Relaxed structures from a DFT study of one Ta atom on free-standing pristine monolayer 1H-TaS2

They can include metastable forms and reference structures, such as a clean host or a free molecule. Learned potentials proposed many of the starting structures, and made any amorphous part.

A slab (S32Ta17, net moment 2 μB), relaxed in rev-vdW-DF2:
49
Lattice="13.3021 0 0 -6.6511 11.52 0 0 0 17" pbc="T T F"
S 6.646 3.843 6.524
S 4.98 0.932 6.597
S 8.311 0.934 6.598
S 3.298 3.85 6.596
S 9.998 3.855 6.598
S 4.965 6.738 6.596
S 8.334 6.74 6.596
S 1.631 0.944 6.735
S 11.663 0.946 6.734
S -0.001 3.818 6.673
S -1.666 6.715 6.658
S 1.665 6.719 6.665
S -3.346 9.612 6.669
S 0.002 9.605 6.658
S 3.344 9.611 6.673
S 6.649 9.635 6.734
Ta 6.646 1.982 8.128
Ta 5.027 4.777 8.13
Ta 8.257 4.773 8.128
Ta 3.395 1.96 8.157
Ta 9.897 1.965 8.157
Ta -1.663 4.775 8.212
Ta 1.664 4.774 8.215
Ta 6.651 7.598 8.157
Ta -3.341 7.694 8.21
Ta -0.008 7.684 8.22
Ta 3.349 7.691 8.214
Ta -1.683 10.566 8.21
Ta 1.685 10.572 8.212
Ta -0.001 1.955 8.289
Ta -4.951 10.538 8.289
Ta 4.958 10.544 8.288
S 5.039 0.982 9.729
S 8.254 0.986 9.729
S 6.647 3.842 9.728
S 3.371 3.872 9.734
S 9.924 3.878 9.728
S 4.983 6.664 9.734
S 8.319 6.664 9.728
S -0.002 3.876 9.827
S -1.673 6.712 9.768
S 1.669 6.717 9.765
S -3.293 9.581 9.827
S 0.002 9.612 9.768
S 3.294 9.583 9.827
S 1.897 1.089 9.885
S 11.393 1.102 9.879
S 6.657 9.33 9.885
Ta 13.289 0.006 10.476

A slab (S32Ta17, net moment 2 μB), relaxed in rev-vdW-DF2:
49
Lattice="13.3021 0 0 -6.6511 11.52 0 0 0 17" pbc="T T F"
S 1.65 1.321 6.644
S -3.023 9.465 6.616
S 6.365 9.489 6.644
S 4.964 0.988 6.945
S 8.307 1.014 6.94
S 11.656 0.99 6.942
S -0.036 3.874 6.945
S 6.657 3.876 6.934
S 9.961 3.878 6.94
S 8.311 6.786 6.945
S 3.311 9.673 6.945
S 3.354 3.872 6.952
S -1.689 6.733 6.951
S 5.009 6.738 6.952
S 1.66 6.761 6.985
S 0.01 9.674 6.951
Ta -4.968 10.587 7.187
Ta 0.062 1.939 8.5
Ta 3.248 1.92 8.5
Ta 9.994 1.949 8.5
Ta 6.624 1.954 8.5
Ta -1.681 4.826 8.5
Ta 1.661 4.776 8.5
Ta 5.011 4.826 8.5
Ta 8.305 4.865 8.5
Ta -3.316 7.808 8.5
Ta -0.059 7.752 8.5
Ta 3.379 7.752 8.5
Ta 6.646 7.806 8.5
Ta -1.734 10.546 8.5
Ta 1.665 10.622 8.5
Ta 5.036 10.555 8.5
Ta -4.968 10.587 9.813
S 3.354 3.872 10.049
S -1.689 6.733 10.049
S 5.009 6.738 10.049
S 1.66 6.761 10.016
S 0.01 9.674 10.049
S 4.964 0.988 10.056
S 8.307 1.014 10.061
S 11.655 0.99 10.058
S -0.037 3.875 10.055
S 6.657 3.876 10.066
S 9.961 3.878 10.06
S 8.311 6.786 10.056
S 3.311 9.673 10.055
S 1.65 1.321 10.356
S -3.023 9.465 10.384
S 6.365 9.489 10.357

A slab (S32Ta17, net moment 2 μB), relaxed in rev-vdW-DF2:
49
Lattice="13.3021 0 0 -6.6511 11.52 0 0 0 17" pbc="T T F"
S 2.927 9.227 6.414
S 11.709 1.339 6.589
S 8.331 1.038 6.768
S -0.132 9.586 6.845
S 4.939 0.98 6.915
S 6.633 3.831 6.915
S 9.948 3.879 6.928
S 1.589 6.595 6.868
S 5.085 6.725 6.93
S 1.65 0.916 7.042
S 0.048 3.823 6.974
S 3.346 3.791 6.969
S -1.708 6.708 6.976
S 8.299 6.762 6.998
S -3.391 9.615 7.035
Ta 4.389 10.778 7.314
S 6.551 9.686 7.431
Ta 3.31 7.579 8.322
Ta 1.606 10.649 8.267
Ta 6.653 1.872 8.441
Ta 10.03 1.904 8.431
Ta 0.046 7.7 8.443
Ta -1.643 4.742 8.5
Ta 1.712 4.78 8.524
Ta 4.994 4.801 8.504
Ta 8.277 4.787 8.484
Ta -1.646 10.614 8.502
Ta -0.019 1.906 8.569
Ta 3.336 1.878 8.562
Ta -3.345 7.705 8.565
Ta 6.691 7.578 8.685
Ta -4.906 10.644 8.733
S 3.45 9.685 9.569
Ta 5.613 10.785 9.679
S 8.35 0.92 9.955
S 6.653 3.791 10.036
S 9.949 3.826 10.021
S -1.6 6.705 10.03
S 1.701 6.755 10.008
S 0.094 9.611 9.97
S 5.051 0.981 10.09
S 3.365 3.83 10.092
S 0.046 3.873 10.08
S 8.41 6.599 10.14
S 4.913 6.725 10.078
S 1.663 1.032 10.237
S -3.168 9.593 10.159
S 11.588 1.344 10.406
S 7.065 9.228 10.586

A slab (S32Ta17, net moment 2 μB), relaxed in rev-vdW-DF2:
49
Lattice="13.3021 0 0 -6.6511 11.52 0 0 0 17" pbc="T T F"
S 3.354 8.806 6.166
S 1.469 6.636 7.238
S 5.251 6.63 7.229
S 3.369 3.797 7.349
S 0.002 3.81 7.435
S 6.73 3.806 7.425
S -1.668 6.707 7.438
S 8.394 6.706 7.437
S 8.391 0.922 7.51
S 11.665 0.946 7.539
S 1.699 0.965 7.485
S 5.032 0.967 7.483
S 10.021 3.769 7.469
S -3.29 9.62 7.531
Ta 3.395 10.653 7.485
S 0.072 9.658 7.584
S 6.626 9.658 7.595
Ta 3.368 7.539 8.416
Ta 1.734 4.781 8.897
Ta 5.006 4.787 8.897
Ta 3.36 1.951 9.014
Ta -1.647 4.785 9.017
Ta 8.38 4.769 9.012
Ta -3.288 7.653 9.049
Ta -0.019 7.678 8.978
Ta 6.748 7.663 8.975
Ta 0.087 1.96 9.069
Ta 6.672 1.951 9.051
Ta -4.931 10.621 9.101
Ta -1.654 10.627 9.103
Ta 10.011 2.004 9.156
Ta 1.384 10.806 9.418
Ta 5.356 10.825 9.46
S 3.372 9.542 9.769
S 1.811 6.807 10.315
S 4.914 6.805 10.32
S 3.372 3.923 10.519
S 6.639 3.924 10.544
S 1.744 1.031 10.641
S 4.998 1.037 10.631
S 0.095 3.938 10.551
S 10.014 3.91 10.65
S -1.608 6.708 10.585
S 8.335 6.704 10.581
S -3.289 9.595 10.63
S -0.093 9.481 10.736
S 6.823 9.469 10.745
S 8.312 1.153 10.816
S 11.716 1.181 10.834

A slab (S32Ta17, net moment 2 μB), relaxed in rev-vdW-DF2:
49
Lattice="13.3021 0 0 -6.6511 11.52 0 0 0 17" pbc="T T F"
S 6.638 8.804 6.166
S 4.752 6.635 7.238
S 8.535 6.626 7.227
S 6.652 3.795 7.347
S 3.285 3.808 7.434
S 10.013 3.802 7.424
S -1.625 6.704 7.435
S 1.615 6.705 7.438
S 1.646 0.943 7.541
S 11.676 0.921 7.509
S 4.981 0.963 7.485
S 8.315 0.965 7.482
S 0.001 3.767 7.468
S -0.006 9.617 7.53
Ta 6.679 10.651 7.486
S -3.396 9.656 7.596
S 3.354 9.656 7.584
Ta 6.653 7.537 8.415
Ta 5.018 4.779 8.896
Ta 8.29 4.784 8.896
Ta 6.643 1.949 9.013
Ta -1.64 4.766 9.011
Ta 1.635 4.783 9.017
Ta -3.269 7.661 8.974
Ta -0.008 7.65 9.048
Ta 3.265 7.675 8.977
Ta 9.953 1.948 9.051
Ta 3.368 1.96 9.069
Ta -1.647 10.617 9.1
Ta 1.629 10.626 9.103
Ta -0.007 2.001 9.156
Ta 4.667 10.806 9.415
Ta -4.664 10.822 9.463
S 6.654 9.539 9.769
S 5.094 6.805 10.315
S 8.199 6.802 10.318
S 6.654 3.921 10.518
S 9.922 3.922 10.543
S 5.026 1.028 10.639
S 8.28 1.035 10.631
S -0.005 3.909 10.649
S 3.378 3.936 10.55
S -1.684 6.701 10.581
S 1.675 6.707 10.584
S -0.005 9.592 10.63
S -3.195 9.466 10.745
S 3.19 9.48 10.734
S 1.697 1.179 10.834
S 11.595 1.152 10.815

A slab (S32Ta17, net moment 2 μB), relaxed in rev-vdW-DF2:
49
Lattice="13.3021 0 0 -6.6511 11.52 0 0 0 17" pbc="T T F"
S 6.647 9.521 6.237
S 1.667 0.999 6.282
S 4.986 0.985 6.317
S 8.301 0.983 6.318
S 11.632 1.004 6.288
S 0 3.865 6.332
S 3.343 3.877 6.322
S 6.644 3.902 6.335
S 9.958 3.881 6.328
S -3.289 9.6 6.261
S -0.001 9.638 6.314
S 3.285 9.599 6.26
S -1.674 6.731 6.382
S 1.676 6.726 6.379
S 5.067 6.793 6.467
S 8.231 6.794 6.472
Ta -5.029 10.546 7.717
Ta 5.024 10.55 7.717
Ta 0.008 1.919 7.874
Ta 9.958 1.946 7.868
Ta 3.33 1.952 7.868
Ta 6.646 1.966 7.875
Ta -1.666 4.766 7.904
Ta 1.675 4.767 7.905
Ta 4.988 4.811 7.926
Ta 8.301 4.803 7.924
Ta 0.007 7.722 7.906
Ta -3.36 7.754 7.934
Ta 3.364 7.753 7.932
Ta 1.687 10.548 7.869
Ta -1.681 10.551 7.867
Ta 6.651 7.875 8.146
S 4.989 0.974 9.421
S 8.3 0.973 9.422
S -1.655 6.722 9.449
S -3.389 9.658 9.424
S 3.384 9.656 9.426
S 1.705 0.949 9.465
S 11.597 0.95 9.458
S -0.001 3.816 9.465
S 3.328 3.835 9.475
S 6.644 3.846 9.484
S 9.972 3.838 9.468
S 1.652 6.719 9.452
S 4.911 6.68 9.52
S 8.384 6.675 9.516
S -0.002 9.651 9.453
Ta 6.648 10.82 9.935
S 6.648 8.744 10.763

A slab (S32Ta17, net moment 2 μB), relaxed in rev-vdW-DF2:
49
Lattice="13.3021 0 0 -6.6511 11.52 0 0 0 17" pbc="T T F"
S 1.964 0.786 6.614
S 11.354 0.81 6.645
S -0.013 4.164 6.644
S 8.299 0.994 6.945
S 3.301 3.829 6.945
S 9.992 3.832 6.942
S 6.644 3.855 6.94
S -1.699 6.717 6.945
S 4.993 6.717 6.934
S 8.297 6.72 6.939
S 6.649 9.627 6.945
S 4.997 0.996 6.951
S 1.691 6.713 6.951
S -3.352 9.575 6.951
S -0.003 9.602 6.985
S 3.346 9.579 6.952
Ta 0.021 1.91 7.186
Ta 3.252 1.866 8.5
Ta 6.653 1.943 8.5
Ta 10.024 1.878 8.5
Ta -1.602 4.782 8.5
Ta 1.585 4.761 8.5
Ta 4.962 4.796 8.5
Ta 8.331 4.791 8.5
Ta -0.001 7.618 8.5
Ta -3.344 7.667 8.5
Ta 3.348 7.667 8.5
Ta 6.641 7.706 8.5
Ta -1.722 10.595 8.5
Ta 1.717 10.593 8.5
Ta 4.983 10.646 8.5
Ta -4.977 10.651 8.5
Ta 0.021 1.91 9.812
S 4.997 0.996 10.049
S 1.691 6.713 10.049
S -3.352 9.575 10.049
S -0.003 9.602 10.015
S 3.346 9.579 10.049
S 8.299 0.995 10.055
S 3.301 3.829 10.055
S 9.992 3.832 10.058
S 6.644 3.855 10.06
S -1.7 6.717 10.055
S 4.993 6.717 10.066
S 8.298 6.72 10.06
S 6.649 9.628 10.055
S 1.964 0.786 10.386
S 11.354 0.811 10.355
S -0.013 4.164 10.356
